Relaxed crystal structures

Ba3W2O9 (C2/c), relaxed in HSE06:
{"group": "C2/c", "cell": {"a": 9.94, "b": 5.764, "c": 14.377, "beta": 103.52}, "sites": [["Ba", "4e", 0, 0.2458, 0.25], ["Ba", "8f", 0.1061, 0.2512, 0.568], ["W", "8f", 0.196, 0.2517, 0.8417], ["O", "4e", 0, 0.7296, 0.25], ["O", "8f", 0.1243, 0.2405, 0.0947], ["O", "8f", 0.1385, 0.4945, 0.9043], ["O", "8f", 0.1401, -0.0195, 0.4061], ["O", "8f", 0.2589, 0.4563, 0.2551]]}

Ba3Mo2O9 (C2/c), relaxed in HSE06:
{"group": "C2/c", "cell": {"a": 9.969, "b": 5.916, "c": 14.397, "beta": 104.1}, "sites": [["Ba", "4e", 0, 0.2446, 0.25], ["Ba", "8f", 0.1054, 0.2519, 0.5681], ["Mo", "8f", 0.1931, 0.2536, 0.8455], ["O", "4e", 0, 0.709, 0.25], ["O", "8f", 0.1273, 0.2196, 0.0947], ["O", "8f", 0.1349, 0.4971, 0.9031], ["O", "8f", 0.1429, -0.0203, 0.405], ["O", "8f", 0.2658, 0.3874, 0.2592]]}

Ba3Mo2O9 (C2/c), relaxed in HSEsol:
{"group": "C2/c", "cell": {"a": 9.836, "b": 5.734, "c": 14.144, "beta": 103.72}, "sites": [["Ba", "4e", 0, 0.2454, 0.25], ["Ba", "8f", 0.1065, 0.2522, 0.57], ["Mo", "8f", 0.1955, 0.2495, 0.8448], ["O", "4e", 0, 0.7228, 0.25], ["O", "8f", 0.1241, 0.2349, 0.0935], ["O", "8f", 0.1375, 0.497, 0.9042], ["O", "8f", 0.1407, -0.018, 0.4084], ["O", "8f", 0.2629, 0.435, 0.2562]]}

Sr3Mo2O9 (C2/c), relaxed in HSE06:
{"group": "C2/c", "cell": {"a": 9.656, "b": 5.709, "c": 13.724, "beta": 103.19}, "sites": [["Sr", "4e", 0, 0.2431, 0.25], ["Sr", "8f", 0.1022, 0.2525, 0.5638], ["Mo", "8f", 0.1973, 0.2631, 0.8455], ["O", "4e", 0, 0.7126, 0.25], ["O", "8f", 0.1195, 0.1928, 0.0928], ["O", "8f", 0.1222, 0.4923, 0.911], ["O", "8f", 0.1565, -0.0052, 0.4032], ["O", "8f", 0.2545, 0.3669, 0.2668]]}

Ca3W2O9 (R-3c), relaxed in HSE06:
{"group": "R-3c", "cell": {"a": 5.424, "c": 39.622}, "sites": [["Ca", "6a", 0, 0, 0.25], ["Ca", "12c", 0, 0, 0.1511], ["W", "12c", 0, 0, 0.0522], ["O", "18e", 0.4291, 0, 0.25], ["O", "36f", 0.0072, 0.422, 0.1366]]}

Sr3W2O9 (R-3c), relaxed in HSE06:
{"group": "R-3c", "cell": {"a": 5.57, "c": 40.327}, "sites": [["Sr", "6a", 0, 0, 0.25], ["Sr", "12c", 0, 0, 0.1456], ["W", "12c", 0, 0, 0.0521], ["O", "18e", 0.463, 0, 0.25], ["O", "36f", 0.0091, 0.461, 0.1363]]}

Ca3Mo2O9 (C2/c), relaxed in HSE06:
{"group": "C2/c", "cell": {"a": 9.377, "b": 5.603, "c": 13.225, "beta": 103.59}, "sites": [["Ca", "4e", 0, 0.2236, 0.25], ["Ca", "8f", 0.0995, 0.2494, 0.5588], ["Mo", "8f", 0.2016, 0.2588, 0.8468], ["O", "4e", 0, 0.7854, 0.25], ["O", "8f", 0.1127, 0.1603, 0.0888], ["O", "8f", 0.0995, 0.475, 0.9063], ["O", "8f", 0.1833, 0.0122, 0.4094], ["O", "8f", 0.2384, 0.3575, 0.2682]]}
